Relaxed structures from a DFT study of Au on Co's site in Co (P63/mmc)

They can include metastable forms and reference structures, such as a clean host or a free molecule. Learned potentials proposed many of the starting structures, and made any amorphous part.

A periodic cell (AuCo95, net moment 161.2 μB), relaxed in RPBE:
96
Lattice="10.0649 0 0 -5.0325 8.7165 0 0 0 12.2159" pbc="T T T"
Co 2.586 1.444 1.013
Co 7.486 1.443 1.013
Au 0.003 1.454 1.013
Co 5.036 1.455 1.013
Co 3.786 3.638 1.013
Co 6.286 3.638 1.013
Co -1.279 3.696 1.013
Co 1.286 3.696 1.013
Co -2.513 5.812 1.013
Co 0.004 5.826 1.013
Co 2.52 5.812 1.013
Co 5.036 5.803 1.013
Co -3.728 7.939 1.013
Co 3.736 7.939 1.013
Co -1.243 7.985 1.013
Co 1.25 7.985 1.013
Co 2.526 2.911 3.05
Co 5.036 2.906 3.049
Co 3.778 5.086 3.049
Co 6.294 5.086 3.049
Co 1.3 0.706 3.113
Co 3.787 0.725 3.056
Co 6.285 0.725 3.056
Co 8.772 0.706 3.113
Co 7.546 2.91 3.05
Co 0.004 2.951 3.113
Co -1.257 5.095 3.056
Co 1.264 5.095 3.056
Co -2.506 7.258 3.056
Co 0.004 7.265 3.057
Co 2.513 7.258 3.056
Co 5.036 7.258 3.05
Co 0.004 1.454 5.114
Co 2.526 1.458 5.089
Co 5.036 1.455 5.09
Co 7.546 1.458 5.089
Co -1.261 3.637 5.089
Co 1.269 3.637 5.089
Co 3.78 3.634 5.086
Co 6.292 3.634 5.086
Co -2.514 5.812 5.089
Co 0.004 5.813 5.092
Co 2.521 5.811 5.09
Co 5.036 5.81 5.086
Co -3.771 7.984 5.089
Co -1.254 7.991 5.093
Co 1.261 7.991 5.093
Co 3.778 7.984 5.089
Co 1.267 0.725 7.121
Co 3.781 0.726 7.12
Co 6.291 0.726 7.121
Co 8.805 0.725 7.121
Co 0.004 2.913 7.121
Co 2.522 2.908 7.12
Co 5.036 2.907 7.12
Co 7.551 2.908 7.121
Co -1.254 5.09 7.121
Co 1.262 5.09 7.12
Co 3.778 5.086 7.12
Co 6.294 5.086 7.121
Co -2.509 7.263 7.121
Co 0.004 7.265 7.121
Co 2.516 7.263 7.121
Co 5.036 7.263 7.121
Co 0.004 1.454 9.128
Co 0.004 5.813 9.149
Co -1.254 7.991 9.149
Co 1.261 7.991 9.149
Co 2.526 1.458 9.153
Co 5.036 1.455 9.152
Co 7.546 1.458 9.152
Co -1.261 3.637 9.152
Co 1.269 3.637 9.152
Co 3.78 3.634 9.156
Co 6.292 3.634 9.156
Co -2.514 5.812 9.152
Co 2.521 5.812 9.152
Co 5.036 5.81 9.156
Co -3.771 7.984 9.152
Co 3.778 7.984 9.152
Co 1.3 0.706 11.129
Co 8.772 0.706 11.129
Co 0.004 2.951 11.129
Co 3.787 0.725 11.185
Co 6.285 0.725 11.185
Co 2.526 2.911 11.191
Co 5.036 2.907 11.192
Co 7.546 2.91 11.191
Co -1.257 5.095 11.185
Co 1.264 5.095 11.185
Co 3.778 5.086 11.192
Co 6.295 5.086 11.192
Co -2.506 7.259 11.185
Co 0.004 7.265 11.184
Co 2.513 7.258 11.185
Co 5.036 7.258 11.191

A periodic cell (AuCo95, net moment 156.1 μB), relaxed in RPBE:
96
Lattice="10.0649 0 0 -5.0325 8.7165 0 0 0 12.2159" pbc="T T T"
Co 2.582 1.443 1.018
Co 7.483 1.443 1.018
Au 0 1.453 1.018
Co 5.032 1.453 1.018
Co 3.782 3.636 1.018
Co 6.283 3.636 1.018
Co -1.283 3.694 1.018
Co 1.283 3.694 1.018
Co -2.517 5.811 1.018
Co 0 5.823 1.018
Co 2.517 5.811 1.018
Co 5.032 5.802 1.018
Co -3.733 7.938 1.018
Co 3.733 7.938 1.018
Co -1.247 7.984 1.018
Co 1.247 7.984 1.018
Co 1.296 0.705 3.12
Co 3.784 0.724 3.062
Co 6.281 0.724 3.062
Co 8.769 0.705 3.12
Co 0 2.949 3.12
Co 2.522 2.909 3.057
Co 5.032 2.905 3.055
Co 7.543 2.909 3.057
Co -1.261 5.094 3.062
Co 1.261 5.094 3.062
Co 3.774 5.085 3.055
Co 6.291 5.085 3.055
Co -2.51 7.257 3.062
Co 0 7.264 3.062
Co 2.51 7.257 3.062
Co 5.032 7.257 3.057
Co 0 1.453 5.117
Co 2.523 1.456 5.096
Co 5.032 1.454 5.095
Co 7.542 1.456 5.096
Co -1.265 3.636 5.096
Co 1.265 3.636 5.096
Co 3.776 3.633 5.091
Co 6.289 3.633 5.091
Co -2.517 5.81 5.095
Co 0 5.812 5.098
Co 2.517 5.81 5.095
Co 5.032 5.809 5.091
Co -3.774 7.982 5.096
Co -1.257 7.99 5.098
Co 1.257 7.99 5.098
Co 3.774 7.982 5.096
Co 1.263 0.723 7.126
Co 3.778 0.723 7.126
Co 6.287 0.723 7.126
Co 8.802 0.723 7.126
Co 0 2.911 7.126
Co 2.518 2.906 7.126
Co 5.032 2.906 7.126
Co 7.547 2.906 7.126
Co -1.257 5.089 7.126
Co 1.257 5.089 7.126
Co 3.774 5.085 7.126
Co 6.29 5.085 7.126
Co -2.512 7.262 7.126
Co 0 7.264 7.126
Co 2.512 7.262 7.126
Co 5.032 7.262 7.126
Co 0 1.453 9.135
Co 2.523 1.456 9.156
Co 5.032 1.454 9.157
Co 7.542 1.456 9.156
Co -1.265 3.636 9.156
Co 1.265 3.636 9.156
Co 3.776 3.633 9.161
Co 6.289 3.633 9.161
Co -2.517 5.81 9.157
Co 0 5.812 9.154
Co 2.517 5.81 9.157
Co 5.032 5.809 9.161
Co -3.774 7.982 9.156
Co -1.257 7.99 9.154
Co 1.257 7.99 9.154
Co 3.774 7.982 9.156
Co 1.296 0.705 11.132
Co 8.769 0.705 11.132
Co 0 2.949 11.132
Co 3.784 0.724 11.19
Co 6.281 0.724 11.19
Co 2.522 2.909 11.195
Co 5.032 2.905 11.197
Co 7.543 2.909 11.195
Co -1.261 5.094 11.19
Co 1.261 5.094 11.19
Co 3.774 5.085 11.197
Co 6.291 5.085 11.197
Co -2.51 7.257 11.19
Co 0 7.264 11.19
Co 2.51 7.257 11.19
Co 5.032 7.257 11.195

A periodic cell (AuCo95, net moment 149.5 μB), relaxed in PBEsol:
96
Lattice="9.825 0 0 -4.9125 8.5087 0 0 0 11.9028" pbc="T T T"
Au 0 1.418 0.992
Co 2.52 1.41 0.992
Co 4.912 1.417 0.992
Co 7.305 1.41 0.992
Co 3.691 3.549 0.992
Co 6.134 3.549 0.992
Co -1.253 3.604 0.992
Co 1.253 3.604 0.992
Co -2.456 5.673 0.992
Co 0 5.683 0.992
Co 2.456 5.673 0.992
Co 4.912 5.664 0.992
Co -3.646 7.748 0.992
Co 3.646 7.748 0.992
Co -1.219 7.794 0.992
Co 1.219 7.794 0.992
Co 1.265 0.688 3.04
Co 3.693 0.707 2.984
Co 6.132 0.707 2.984
Co 8.56 0.688 3.04
Co 2.461 2.839 2.979
Co 4.912 2.836 2.977
Co 7.364 2.839 2.979
Co 0 2.879 3.04
Co -1.231 4.972 2.984
Co 1.231 4.972 2.984
Co 3.684 4.964 2.977
Co 6.141 4.964 2.977
Co -2.45 7.084 2.984
Co 0 7.091 2.982
Co 2.45 7.084 2.984
Co 4.912 7.085 2.979
Co 0 1.418 4.979
Co 2.463 1.421 4.968
Co 4.912 1.42 4.965
Co 7.362 1.421 4.968
Co 3.686 3.546 4.96
Co 6.139 3.546 4.96
Co -1.234 3.55 4.968
Co 1.234 3.55 4.968
Co -2.458 5.672 4.965
Co 0 5.674 4.966
Co 2.458 5.672 4.965
Co 4.912 5.671 4.96
Co -3.683 7.792 4.968
Co -1.227 7.799 4.966
Co 1.227 7.799 4.966
Co 3.683 7.792 4.968
Co 1.232 0.707 6.943
Co 3.688 0.706 6.943
Co 6.137 0.706 6.943
Co 8.593 0.707 6.943
Co 0 2.84 6.943
Co 2.458 2.837 6.943
Co 4.912 2.837 6.943
Co 7.367 2.837 6.943
Co -1.227 4.968 6.943
Co 1.227 4.968 6.943
Co 3.685 4.963 6.943
Co 6.14 4.963 6.943
Co -2.452 7.089 6.943
Co 0 7.091 6.943
Co 2.452 7.089 6.943
Co 4.912 7.088 6.943
Co 0 1.418 8.907
Co 2.463 1.421 8.918
Co 4.912 1.42 8.922
Co 7.362 1.421 8.918
Co 3.686 3.546 8.926
Co 6.139 3.546 8.926
Co -1.234 3.55 8.918
Co 1.234 3.55 8.918
Co -2.458 5.672 8.922
Co 0 5.674 8.921
Co 2.458 5.672 8.922
Co 4.912 5.671 8.926
Co -3.683 7.792 8.918
Co -1.227 7.799 8.921
Co 1.227 7.799 8.921
Co 3.683 7.792 8.918
Co 1.265 0.688 10.847
Co 8.56 0.688 10.847
Co 0 2.879 10.847
Co 3.693 0.707 10.903
Co 6.132 0.707 10.903
Co 2.461 2.839 10.908
Co 4.912 2.836 10.909
Co 7.364 2.839 10.908
Co -1.231 4.972 10.903
Co 1.231 4.972 10.903
Co 3.684 4.964 10.909
Co 6.141 4.964 10.909
Co -2.45 7.084 10.903
Co 0 7.091 10.905
Co 2.45 7.084 10.903
Co 4.912 7.085 10.908
